Relaxed structures from a DFT study of an adlayer of N(CH3)2 on Si/Ti-terminated C54-TiSi2(131) (axes a < b < c)

They can include metastable forms and reference structures, such as a clean host or a free molecule. Learned potentials proposed many of the starting structures, and made any amorphous part.

A slab (C6H18N3Si48Ti24), relaxed in rev-vdW-DF2 with the first 36 atoms held:
99
Lattice="11.2998 0 0 -0.3276 9.7828 0 0 0 25" pbc="T T F"
Ti 2.534 0.134 6.02
Si -0.004 1.211 6
Si 8.731 2.317 6.04
Ti 6.192 3.394 6.02
Si 3.653 4.472 6
Si 1.088 5.578 6.04
Ti 9.849 6.655 6.02
Si 7.311 7.733 6
Si 4.746 8.839 6.04
Si 6.667 0.95 6.575
Si 4.103 2.057 6.615
Ti 1.564 3.134 6.596
Si 10.325 4.211 6.575
Si 7.76 5.317 6.615
Ti 5.221 6.395 6.596
Si 2.682 7.472 6.575
Si 0.117 8.578 6.615
Ti 8.879 9.656 6.596
Si 4.083 0.167 8.302
Si 1.518 1.274 8.342
Ti 10.279 2.351 8.322
Si 7.74 3.428 8.302
Si 5.175 4.535 8.342
Ti 2.636 5.612 8.322
Si 0.098 6.689 8.302
Si 8.832 7.796 8.342
Ti 6.294 8.873 8.322
Si 8.189 1.013 8.918
Ti 5.651 2.09 8.898
Si 3.112 3.168 8.878
Si 0.547 4.274 8.918
Ti 9.308 5.351 8.898
Si 6.769 6.428 8.878
Si 4.204 7.535 8.918
Ti 1.666 8.612 8.898
Si 10.427 9.69 8.878
Si 0.523 2.377 10.623
Si 4.178 5.638 10.627
Si 7.837 8.901 10.628
Si 5.588 0.267 10.702
Ti 3.06 1.331 10.662
Si 9.246 3.525 10.694
Ti 6.716 4.592 10.662
Si 1.603 6.789 10.698
Ti 10.373 7.852 10.664
Ti 9.735 1.037 11.17
Si 7.231 2.14 11.193
Ti 2.088 4.298 11.178
Si 10.889 5.401 11.19
Ti 5.749 7.556 11.174
Si 3.245 8.662 11.193
Si 4.622 3.252 11.305
Si 8.275 6.52 11.3
Si 0.638 9.773 11.296
Ti 7.137 0.26 12.887
Si 4.673 1.271 12.922
Si 1.982 2.455 12.941
Ti 10.794 3.515 12.879
Si 8.332 4.525 12.892
Si 5.627 5.719 12.942
Ti 3.142 6.782 12.886
Si 0.683 7.792 12.915
Si 9.291 8.985 12.941
Si 11.195 1.038 13.452
Si 8.774 2.069 13.514
Si 3.542 4.299 13.469
Si 1.111 5.339 13.519
Si 7.208 7.554 13.476
Si 4.785 8.59 13.5
Ti 6.193 3.261 13.651
Ti 9.841 6.535 13.661
Ti 2.207 9.778 13.652
N 9.899 6.976 15.523
N 2.546 0.104 15.582
N 6.135 3.388 15.577
H 9.338 4.925 15.585
H 6.43 1.292 15.737
H 2.161 2.172 15.805
H 5.844 5.463 15.843
H 2.585 7.808 15.793
H 10.51 8.961 15.811
C 9.533 5.776 16.267
C 2.305 1.27 16.414
C 6.276 2.176 16.374
C 5.863 4.533 16.426
C 10.088 8.121 16.379
C 2.498 8.718 16.404
H 9.124 8.447 16.822
H 4.885 4.421 16.938
H 8.61 5.936 16.856
H 1.406 1.124 17.046
H 5.369 1.998 16.985
H 10.347 5.468 16.952
H 3.448 8.847 16.963
H 3.161 1.449 17.096
H 7.142 2.255 17.062
H 1.69 8.556 17.144
H 6.638 4.631 17.213
H 10.77 7.878 17.218

A slab (C6H18N3Si48Ti24), relaxed in rev-vdW-DF2 with the first 36 atoms held:
99
Lattice="11.2998 0 0 -0.3276 9.7828 0 0 0 25" pbc="T T F"
Ti 2.534 0.134 6.02
Si -0.004 1.211 6
Si 8.731 2.317 6.04
Ti 6.192 3.394 6.02
Si 3.653 4.472 6
Si 1.088 5.578 6.04
Ti 9.849 6.655 6.02
Si 7.311 7.733 6
Si 4.746 8.839 6.04
Si 6.667 0.95 6.575
Si 4.103 2.057 6.615
Ti 1.564 3.134 6.596
Si 10.325 4.211 6.575
Si 7.76 5.317 6.615
Ti 5.221 6.395 6.596
Si 2.682 7.472 6.575
Si 0.117 8.578 6.615
Ti 8.879 9.656 6.596
Si 4.083 0.167 8.302
Si 1.518 1.274 8.342
Ti 10.279 2.351 8.322
Si 7.74 3.428 8.302
Si 5.175 4.535 8.342
Ti 2.636 5.612 8.322
Si 0.098 6.689 8.302
Si 8.832 7.796 8.342
Ti 6.294 8.873 8.322
Si 8.189 1.013 8.918
Ti 5.651 2.09 8.898
Si 3.112 3.168 8.878
Si 0.547 4.274 8.918
Ti 9.308 5.351 8.898
Si 6.769 6.428 8.878
Si 4.204 7.535 8.918
Ti 1.666 8.612 8.898
Si 10.427 9.69 8.878
Si 0.52 2.377 10.627
Si 4.18 5.64 10.627
Si 7.837 8.899 10.623
Si 5.588 0.265 10.695
Ti 3.058 1.331 10.663
Si 9.246 3.528 10.698
Ti 6.716 4.59 10.663
Si 1.602 6.789 10.701
Ti 10.375 7.853 10.663
Ti 9.731 1.036 11.178
Si 7.232 2.139 11.189
Ti 2.092 4.296 11.172
Si 10.886 5.402 11.195
Ti 5.749 7.559 11.173
Si 3.246 8.66 11.19
Si 4.618 3.258 11.299
Si 8.28 6.512 11.296
Si 0.636 9.776 11.307
Ti 7.134 0.255 12.879
Si 4.672 1.264 12.894
Si 1.97 2.459 12.939
Ti 10.785 3.522 12.887
Si 8.326 4.531 12.915
Si 5.635 5.722 12.94
Ti 3.153 6.781 12.886
Si 0.688 7.791 12.919
Si 9.295 8.978 12.944
Si 11.184 1.038 13.473
Si 8.754 2.076 13.517
Si 3.55 4.294 13.473
Si 1.129 5.329 13.5
Si 7.21 7.56 13.451
Si 4.783 8.594 13.519
Ti 2.532 0.006 13.652
Ti 6.185 3.273 13.658
Ti 9.849 6.515 13.652
N 6.238 3.694 15.526
N 2.462 0.223 15.568
H 5.794 1.616 15.605
N 9.847 6.577 15.585
H 2.275 7.891 15.719
H 2.332 2.312 15.831
H 10.272 4.508 15.784
H 6.734 5.714 15.801
H 9.404 8.633 15.822
C 5.961 2.478 16.28
C 2.26 1.383 16.413
C 6.378 4.85 16.379
C 10.142 5.408 16.402
C 9.558 7.727 16.424
C 2.174 8.782 16.359
H 5.408 5.116 16.847
H 1.262 1.349 16.896
H 6.81 2.218 16.942
H 5.048 2.588 16.897
H 11.072 5.56 16.987
H 8.648 7.552 17.034
H 1.246 8.665 16.953
H 9.32 5.213 17.119
H 10.393 7.92 17.127
H 3.033 8.794 17.061
H 3.016 1.416 17.222
H 7.096 4.649 17.199

A slab (C6H18N3Si48Ti24), relaxed in rev-vdW-DF2 with the first 36 atoms held:
99
Lattice="11.2998 0 0 -0.3276 9.7828 0 0 0 25" pbc="T T F"
Ti 2.534 0.134 6.02
Si -0.004 1.211 6
Si 8.731 2.317 6.04
Ti 6.192 3.394 6.02
Si 3.653 4.472 6
Si 1.088 5.578 6.04
Ti 9.849 6.655 6.02
Si 7.311 7.733 6
Si 4.746 8.839 6.04
Si 6.667 0.95 6.575
Si 4.103 2.057 6.615
Ti 1.564 3.134 6.596
Si 10.325 4.211 6.575
Si 7.76 5.317 6.615
Ti 5.221 6.395 6.596
Si 2.682 7.472 6.575
Si 0.117 8.578 6.615
Ti 8.879 9.656 6.596
Si 4.083 0.167 8.302
Si 1.518 1.274 8.342
Ti 10.279 2.351 8.322
Si 7.74 3.428 8.302
Si 5.175 4.535 8.342
Ti 2.636 5.612 8.322
Si 0.098 6.689 8.302
Si 8.832 7.796 8.342
Ti 6.294 8.873 8.322
Si 8.189 1.013 8.918
Ti 5.651 2.09 8.898
Si 3.112 3.168 8.878
Si 0.547 4.274 8.918
Ti 9.308 5.351 8.898
Si 6.769 6.428 8.878
Si 4.204 7.535 8.918
Ti 1.666 8.612 8.898
Si 10.427 9.69 8.878
Si 0.523 2.377 10.623
Si 4.177 5.637 10.627
Si 7.837 8.901 10.628
Si 5.587 0.267 10.702
Ti 3.06 1.33 10.662
Si 9.246 3.524 10.694
Ti 6.716 4.591 10.662
Si 1.603 6.788 10.698
Ti 10.373 7.851 10.663
Ti 9.735 1.037 11.172
Si 7.231 2.139 11.192
Ti 2.088 4.297 11.178
Si 10.889 5.4 11.19
Ti 5.749 7.556 11.173
Si 3.244 8.663 11.194
Si 4.622 3.252 11.307
Si 8.275 6.519 11.299
Si 0.638 9.772 11.295
Ti 7.137 0.259 12.887
Si 4.673 1.269 12.923
Si 1.982 2.454 12.944
Ti 10.794 3.515 12.879
Si 8.331 4.524 12.891
Si 5.628 5.718 12.941
Ti 3.142 6.782 12.886
Si 0.682 7.791 12.914
Si 9.292 8.984 12.941
Si 11.195 1.037 13.452
Si 8.772 2.07 13.515
Si 3.541 4.299 13.47
Si 1.11 5.338 13.519
Si 7.207 7.554 13.475
Si 4.786 8.589 13.5
Ti 6.192 3.263 13.65
Ti 9.841 6.534 13.66
Ti 2.208 9.774 13.651
N 9.891 6.97 15.524
N 2.544 0.056 15.583
N 6.123 3.419 15.573
H 9.341 4.916 15.587
H 6.406 1.321 15.734
H 2.147 2.121 15.821
H 5.851 5.497 15.836
H 2.598 7.761 15.779
H 10.491 8.959 15.81
C 9.526 5.771 16.268
C 2.289 1.214 16.424
C 6.246 2.205 16.37
C 5.851 4.566 16.419
C 10.069 8.119 16.378
C 2.498 8.665 16.398
H 9.1 8.44 16.814
H 4.865 4.464 16.916
H 8.598 5.928 16.851
H 1.383 1.059 17.045
H 5.328 2.03 16.966
H 10.337 5.469 16.959
H 3.441 8.797 16.967
H 3.137 1.39 17.116
H 7.101 2.279 17.072
H 1.684 8.489 17.128
H 6.614 4.654 17.218
H 10.746 7.88 17.222

A slab (C8H24N4Si48Ti24), relaxed in rev-vdW-DF2 with the first 36 atoms held:
108
Lattice="11.2998 0 0 -0.3276 9.7828 0 0 0 25" pbc="T T F"
Ti 2.534 0.134 6.02
Si -0.004 1.211 6
Si 8.731 2.317 6.04
Ti 6.192 3.394 6.02
Si 3.653 4.472 6
Si 1.088 5.578 6.04
Ti 9.849 6.655 6.02
Si 7.311 7.733 6
Si 4.746 8.839 6.04
Si 6.667 0.95 6.575
Si 4.103 2.057 6.615
Ti 1.564 3.134 6.596
Si 10.325 4.211 6.575
Si 7.76 5.317 6.615
Ti 5.221 6.395 6.596
Si 2.682 7.472 6.575
Si 0.117 8.578 6.615
Ti 8.879 9.656 6.596
Si 4.083 0.167 8.302
Si 1.518 1.274 8.342
Ti 10.279 2.351 8.322
Si 7.74 3.428 8.302
Si 5.175 4.535 8.342
Ti 2.636 5.612 8.322
Si 0.098 6.689 8.302
Si 8.832 7.796 8.342
Ti 6.294 8.873 8.322
Si 8.189 1.013 8.918
Ti 5.651 2.09 8.898
Si 3.112 3.168 8.878
Si 0.547 4.274 8.918
Ti 9.308 5.351 8.898
Si 6.769 6.428 8.878
Si 4.204 7.535 8.918
Ti 1.666 8.612 8.898
Si 10.427 9.69 8.878
Si 0.532 2.393 10.609
Ti 6.722 4.577 10.639
Si 4.173 5.634 10.633
Si 7.829 8.905 10.616
Si 5.582 0.252 10.689
Ti 3.059 1.325 10.668
Si 9.213 3.498 10.674
Si 1.606 6.798 10.713
Ti 10.369 7.868 10.672
Si 10.82 5.37 11.064
Ti 9.74 1.042 11.16
Si 7.228 2.113 11.193
Si 4.667 3.207 11.222
Ti 5.741 7.564 11.181
Si 3.232 8.648 11.234
Si 0.972 0 11.274
Ti 2.096 4.308 11.32
Si 8.258 6.527 11.296
Ti 10.769 3.5 12.834
Ti 7.128 0.247 12.892
Si 4.672 1.275 12.9
Si 8.325 4.523 12.856
Si 5.673 5.661 12.859
Si 9.277 9.016 12.936
Si 2.019 2.413 12.964
Ti 3.127 6.738 12.994
Si 0.591 7.979 13.041
Si 0.798 5.589 13.147
Si 11.194 1.054 13.464
Si 8.792 2.027 13.517
Si 7.182 7.543 13.453
Si 4.761 8.601 13.503
Ti 6.212 3.217 13.631
Si 3.748 4.22 13.552
Ti 2.542 0.03 13.691
Ti 9.77 6.567 13.67
N 3.311 5.385 14.955
H 1.361 4.546 15.219
H 5.325 6.003 15.358
N 6.184 2.965 15.549
N 2.379 0.207 15.62
N 9.791 6.703 15.609
H 7.613 4.519 15.669
H 9.399 8.78 15.749
H 4.732 1.462 15.828
H 1.62 2.158 15.843
C 2.165 5.017 15.807
H 2.698 7.995 15.797
H 10.21 4.649 15.919
C 4.403 5.737 15.891
C 7.177 3.722 16.291
H 1.749 5.911 16.298
C 1.863 1.277 16.449
C 5.521 1.987 16.385
C 9.553 7.904 16.392
C 2.362 8.826 16.433
C 10.051 5.577 16.49
H 4.099 6.604 16.499
H 8.003 3.065 16.636
H 2.478 4.298 16.587
H 4.616 4.889 16.565
H 6.245 1.232 16.76
H 0.943 0.958 16.981
H 8.659 7.784 17.038
H 1.471 8.487 17.001
H 10.946 5.763 17.119
H 10.416 8.117 17.058
H 2.602 1.576 17.222
H 6.73 4.201 17.188
H 9.203 5.411 17.184
H 3.166 9.048 17.166
H 5.066 2.471 17.275

A slab (C8H24N4Si48Ti24), relaxed in rev-vdW-DF2 with the first 36 atoms held:
108
Lattice="11.2998 0 0 -0.3276 9.7828 0 0 0 25" pbc="T T F"
Ti 2.534 0.134 6.02
Si -0.004 1.211 6
Si 8.731 2.317 6.04
Ti 6.192 3.394 6.02
Si 3.653 4.472 6
Si 1.088 5.578 6.04
Ti 9.849 6.655 6.02
Si 7.311 7.733 6
Si 4.746 8.839 6.04
Si 6.667 0.95 6.575
Si 4.103 2.057 6.615
Ti 1.564 3.134 6.596
Si 10.325 4.211 6.575
Si 7.76 5.317 6.615
Ti 5.221 6.395 6.596
Si 2.682 7.472 6.575
Si 0.117 8.578 6.615
Ti 8.879 9.656 6.596
Si 4.083 0.167 8.302
Si 1.518 1.274 8.342
Ti 10.279 2.351 8.322
Si 7.74 3.428 8.302
Si 5.175 4.535 8.342
Ti 2.636 5.612 8.322
Si 0.098 6.689 8.302
Si 8.832 7.796 8.342
Ti 6.294 8.873 8.322
Si 8.189 1.013 8.918
Ti 5.651 2.09 8.898
Si 3.112 3.168 8.878
Si 0.547 4.274 8.918
Ti 9.308 5.351 8.898
Si 6.769 6.428 8.878
Si 4.204 7.535 8.918
Ti 1.666 8.612 8.898
Si 10.427 9.69 8.878
Si 0.511 2.372 10.616
Ti 6.718 4.579 10.646
Si 4.176 5.629 10.623
Ti 10.381 7.852 10.647
Si 7.847 8.895 10.611
Si 5.576 0.255 10.681
Ti 3.057 1.346 10.671
Si 9.24 3.51 10.698
Si 1.599 6.789 10.692
Si 7.176 2.144 11.198
Ti 2.072 4.293 11.172
Si 10.874 5.405 11.188
Ti 5.753 7.562 11.17
Si 3.23 8.669 11.194
Ti 9.71 1.026 11.259
Si 8.284 6.52 11.261
Si 0.648 9.762 11.305
Si 4.613 3.265 11.364
Ti 7.147 0.225 12.833
Si 4.683 1.272 12.896
Ti 10.826 3.527 12.864
Si 8.321 4.578 12.892
Si 5.619 5.693 12.881
Ti 3.15 6.774 12.87
Si 0.681 7.793 12.923
Si 2.108 2.51 13.035
Si 9.356 8.934 12.969
Si -0.034 1.054 13.436
Si 7.229 7.507 13.413
Si 8.705 2.273 13.519
Si 1.136 5.333 13.462
Si 4.785 8.573 13.481
Ti 6.208 3.273 13.637
Si 3.649 4.355 13.741
Ti 9.876 6.494 13.688
Ti 2.208 9.764 13.655
H 6.947 0.303 15.022
N 7.727 2.328 15.109
N 4.736 3.887 15.233
H 3.959 1.925 15.547
H 5.42 5.9 15.488
N 9.959 6.488 15.642
N 2.03 9.594 15.591
C 7.435 1.022 15.717
H 8.44 4.228 15.733
H 2.951 7.689 15.701
H 8.787 8.244 15.782
H 1.381 1.655 15.959
H 11.099 4.74 15.991
H 8.351 0.548 16.114
C 4.218 2.826 16.118
C 5.074 5.048 16.089
C 8.248 3.231 16.153
C 2.426 8.411 16.341
C 9.324 7.537 16.427
C 1.636 0.718 16.47
H 6.71 1.133 16.543
C 10.674 5.592 16.536
H 9.191 2.836 16.577
H 3.32 3.178 16.659
H 4.19 5.366 16.673
H 0.693 0.254 16.827
H 5.875 4.774 16.794
H 1.54 7.906 16.775
H 4.984 2.565 16.868
H 7.511 3.318 16.97
H 0.205 6.12 17.049
H 10.076 8.108 17.012
H 8.598 7.109 17.15
H 3.102 8.681 17.181
H 10.002 5.207 17.331
H 2.241 0.961 17.369

A slab (C8H24N4Si48Ti24), relaxed in rev-vdW-DF2 with the first 36 atoms held:
108
Lattice="11.2998 0 0 -0.3276 9.7828 0 0 0 25" pbc="T T F"
Ti 2.534 0.134 6.02
Si -0.004 1.211 6
Si 8.731 2.317 6.04
Ti 6.192 3.394 6.02
Si 3.653 4.472 6
Si 1.088 5.578 6.04
Ti 9.849 6.655 6.02
Si 7.311 7.733 6
Si 4.746 8.839 6.04
Si 6.667 0.95 6.575
Si 4.103 2.057 6.615
Ti 1.564 3.134 6.596
Si 10.325 4.211 6.575
Si 7.76 5.317 6.615
Ti 5.221 6.395 6.596
Si 2.682 7.472 6.575
Si 0.117 8.578 6.615
Ti 8.879 9.656 6.596
Si 4.083 0.167 8.302
Si 1.518 1.274 8.342
Ti 10.279 2.351 8.322
Si 7.74 3.428 8.302
Si 5.175 4.535 8.342
Ti 2.636 5.612 8.322
Si 0.098 6.689 8.302
Si 8.832 7.796 8.342
Ti 6.294 8.873 8.322
Si 8.189 1.013 8.918
Ti 5.651 2.09 8.898
Si 3.112 3.168 8.878
Si 0.547 4.274 8.918
Ti 9.308 5.351 8.898
Si 6.769 6.428 8.878
Si 4.204 7.535 8.918
Ti 1.666 8.612 8.898
Si 10.427 9.69 8.878
Si 0.531 2.395 10.611
Ti 6.723 4.577 10.639
Si 4.172 5.636 10.632
Si 7.831 8.905 10.613
Si 5.583 0.251 10.687
Ti 3.06 1.325 10.667
Si 9.213 3.502 10.679
Si 1.605 6.799 10.712
Ti 10.371 7.868 10.672
Si 10.822 5.37 11.066
Ti 9.74 1.044 11.162
Si 7.229 2.116 11.193
Si 4.663 3.212 11.212
Ti 5.742 7.563 11.18
Si 3.233 8.648 11.231
Si 0.971 0.003 11.276
Ti 2.096 4.311 11.324
Si 8.262 6.525 11.298
Ti 10.766 3.5 12.84
Ti 7.13 0.243 12.882
Si 4.676 1.274 12.894
Si 8.322 4.526 12.875
Si 5.675 5.657 12.851
Si 9.282 9.018 12.93
Si 2.012 2.411 12.961
Ti 3.128 6.738 12.993
Si 0.594 7.981 13.04
Si 0.795 5.588 13.155
Si 7.181 7.541 13.448
Si 11.188 1.059 13.481
Si 8.778 2.034 13.522
Si 4.763 8.601 13.5
Ti 6.211 3.221 13.628
Si 3.751 4.22 13.556
Ti 2.554 0.03 13.688
Ti 9.768 6.578 13.677
N 3.317 5.4 14.951
H 1.374 4.552 15.233
H 5.332 6.023 15.343
N 2.435 0.226 15.616
N 6.345 3.127 15.559
N 9.779 6.785 15.613
H 9.23 8.83 15.714
H 5.024 1.485 15.775
H 1.869 2.236 15.835
H 7.617 4.796 15.766
C 2.175 5.039 15.81
H 2.583 7.965 15.786
C 4.411 5.764 15.88
H 10.332 4.771 15.976
C 7.258 3.932 16.344
H 1.755 5.938 16.288
C 2.033 1.341 16.446
C 5.761 2.061 16.354
C 9.478 7.988 16.372
C 2.323 8.821 16.425
C 10.129 5.705 16.522
H 4.108 6.64 16.476
H 2.495 4.339 16.604
H 4.627 4.926 16.564
H 6.543 1.36 16.714
H 8.14 3.332 16.654
H 1.091 1.113 16.988
H 10.346 8.286 16.997
H 1.411 8.558 16.999
H 11.025 5.968 17.122
H 8.621 7.816 17.057
H 2.804 1.572 17.209
H 5.252 2.476 17.25
H 9.31 5.512 17.241
H 3.149 8.973 17.152
H 6.773 4.306 17.27

A slab (C8H24N4Si48Ti24), relaxed in rev-vdW-DF2 with the first 36 atoms held:
108
Lattice="11.2998 0 0 -0.3276 9.7828 0 0 0 25" pbc="T T F"
Ti 2.534 0.134 6.02
Si -0.004 1.211 6
Si 8.731 2.317 6.04
Ti 6.192 3.394 6.02
Si 3.653 4.472 6
Si 1.088 5.578 6.04
Ti 9.849 6.655 6.02
Si 7.311 7.733 6
Si 4.746 8.839 6.04
Si 6.667 0.95 6.575
Si 4.103 2.057 6.615
Ti 1.564 3.134 6.596
Si 10.325 4.211 6.575
Si 7.76 5.317 6.615
Ti 5.221 6.395 6.596
Si 2.682 7.472 6.575
Si 0.117 8.578 6.615
Ti 8.879 9.656 6.596
Si 4.083 0.167 8.302
Si 1.518 1.274 8.342
Ti 10.279 2.351 8.322
Si 7.74 3.428 8.302
Si 5.175 4.535 8.342
Ti 2.636 5.612 8.322
Si 0.098 6.689 8.302
Si 8.832 7.796 8.342
Ti 6.294 8.873 8.322
Si 8.189 1.013 8.918
Ti 5.651 2.09 8.898
Si 3.112 3.168 8.878
Si 0.547 4.274 8.918
Ti 9.308 5.351 8.898
Si 6.769 6.428 8.878
Si 4.204 7.535 8.918
Ti 1.666 8.612 8.898
Si 10.427 9.69 8.878
Ti 3.065 1.316 10.639
Si 0.514 2.374 10.632
Si 4.174 5.643 10.613
Si 7.846 8.917 10.611
Si 5.556 0.241 10.68
Si 9.248 3.538 10.712
Ti 6.714 4.607 10.672
Si 1.599 6.772 10.686
Ti 10.375 7.846 10.667
Si 7.165 2.108 11.066
Ti 2.085 4.301 11.18
Si 10.875 5.386 11.231
Ti 5.755 7.566 11.162
Si 3.245 8.638 11.193
Si 0.678 9.733 11.21
Ti 9.739 1.049 11.324
Si 4.605 3.263 11.298
Si 8.286 6.525 11.276
Ti 7.109 0.238 12.84
Si 4.665 1.264 12.878
Si 2.018 2.396 12.851
Si 5.625 5.756 12.929
Ti 3.146 6.764 12.88
Si 0.691 7.796 12.893
Ti 10.771 3.476 12.993
Si 8.236 4.721 13.04
Si 9.326 8.931 12.961
Si 8.438 2.327 13.154
Si 3.524 4.279 13.449
Si 1.107 5.339 13.499
Si 7.202 7.58 13.482
Si 4.791 8.556 13.523
Si 0.094 0.957 13.556
Ti 2.227 9.742 13.627
Ti 6.111 3.317 13.678
Ti 9.87 6.55 13.688
N 10.958 2.137 14.951
H 9.014 1.29 15.232
H 1.67 2.766 15.344
N 6.127 3.533 15.613
N 9.763 6.746 15.616
N 2.393 9.666 15.556
H 5.588 5.581 15.707
H 3.947 1.584 15.775
C 9.816 1.776 15.81
H 10.232 4.701 15.785
H 1.126 7.978 15.764
H 9.202 8.757 15.835
C 0.753 2.498 15.881
H 6.674 1.52 15.986
C 3.613 0.706 16.345
H 9.396 2.675 16.288
C 1.847 8.573 16.344
C 5.833 4.74 16.368
C 9.982 5.559 16.425
C 9.374 7.865 16.448
C 6.476 2.457 16.527
H 0.446 3.366 16.486
H 4.51 0.127 16.648
H 10.136 1.075 16.603
H 0.974 1.653 16.556
H 2.655 7.895 16.692
H 6.703 5.037 16.989
H 9.074 5.301 17.009
H 8.441 7.64 17.005
H 7.374 2.72 17.122
H 4.977 4.575 17.054
H 10.815 5.709 17.144
H 10.159 8.099 17.197
H 1.329 8.963 17.245
H 3.121 1.057 17.276
H 5.659 2.271 17.25

A slab (C10H30N5Si48Ti24), relaxed in rev-vdW-DF2 with the first 36 atoms held:
117
Lattice="11.2998 0 0 -0.3276 9.7828 0 0 0 25" pbc="T T F"
Ti 2.534 0.134 6.02
Si -0.004 1.211 6
Si 8.731 2.317 6.04
Ti 6.192 3.394 6.02
Si 3.653 4.472 6
Si 1.088 5.578 6.04
Ti 9.849 6.655 6.02
Si 7.311 7.733 6
Si 4.746 8.839 6.04
Si 6.667 0.95 6.575
Si 4.103 2.057 6.615
Ti 1.564 3.134 6.596
Si 10.325 4.211 6.575
Si 7.76 5.317 6.615
Ti 5.221 6.395 6.596
Si 2.682 7.472 6.575
Si 0.117 8.578 6.615
Ti 8.879 9.656 6.596
Si 4.083 0.167 8.302
Si 1.518 1.274 8.342
Ti 10.279 2.351 8.322
Si 7.74 3.428 8.302
Si 5.175 4.535 8.342
Ti 2.636 5.612 8.322
Si 0.098 6.689 8.302
Si 8.832 7.796 8.342
Ti 6.294 8.873 8.322
Si 8.189 1.013 8.918
Ti 5.651 2.09 8.898
Si 3.112 3.168 8.878
Si 0.547 4.274 8.918
Ti 9.308 5.351 8.898
Si 6.769 6.428 8.878
Si 4.204 7.535 8.918
Ti 1.666 8.612 8.898
Si 10.427 9.69 8.878
Si 0.53 2.394 10.635
Ti 6.72 4.586 10.646
Si 4.161 5.639 10.62
Si 7.836 8.911 10.588
Si 5.54 0.227 10.671
Ti 3.062 1.323 10.659
Si 9.216 3.511 10.7
Si 1.591 6.78 10.701
Ti 10.369 7.859 10.67
Si 7.171 2.081 11.056
Si 10.822 5.358 11.109
Si 4.644 3.231 11.212
Ti 5.742 7.564 11.17
Si 3.226 8.627 11.214
Si 0.684 9.742 11.192
Ti 9.746 1.042 11.288
Ti 2.091 4.313 11.345
Si 8.269 6.531 11.271
Ti 7.111 0.215 12.818
Si 5.657 5.669 12.845
Si 4.676 1.281 12.866
Si 2.039 2.37 12.937
Si 9.318 8.954 12.946
Ti 10.738 3.435 12.953
Si 8.25 4.679 12.976
Ti 3.11 6.734 12.976
Si 0.602 7.945 12.974
Si 8.461 2.272 13.14
Si 0.775 5.528 13.209
Si 7.181 7.552 13.429
Si 0.069 0.94 13.532
Si 4.764 8.588 13.471
Si 3.735 4.249 13.588
Ti 6.182 3.264 13.674
Ti 9.77 6.589 13.723
Ti 2.241 9.746 13.683
N 3.318 5.518 14.932
N 10.869 2.018 14.965
H 8.914 1.168 15.184
H 1.347 4.798 15.282
H 5.34 6.133 15.29
H 1.561 2.621 15.418
H 3.909 1.125 15.595
N 6.523 3.381 15.591
N 2.015 9.504 15.596
H 5.962 1.342 15.703
N 9.619 6.775 15.671
C 9.724 1.6 15.793
C 2.201 5.211 15.834
H 7.397 5.283 15.849
C 4.401 5.964 15.83
H 8.481 8.55 15.813
C 0.62 2.385 15.927
H 0.436 8.168 15.931
H 10.601 4.942 16.001
C 3.375 0.459 16.294
H 9.319 2.469 16.337
H 1.868 6.125 16.346
H 4.104 6.918 16.3
C 6.248 2.179 16.361
C 7.146 4.381 16.424
H 10.039 0.839 16.529
H 0.294 3.258 16.514
C 8.939 7.789 16.456
C 1.19 8.74 16.492
H 0.805 1.558 16.632
H 2.51 4.472 16.599
H 4.575 5.213 16.62
C 10.226 5.806 16.566
H 3.798 9.567 16.759
H 7.142 1.859 16.934
H 8.083 3.981 16.861
H 2.954 1.104 17.095
H 5.431 2.342 17.093
H 11.067 6.249 17.14
H 8.136 7.335 17.075
H 1.802 8.039 17.098
H 9.638 8.292 17.156
H 0.666 9.391 17.226
H 6.503 4.663 17.284
H 9.495 5.439 17.312
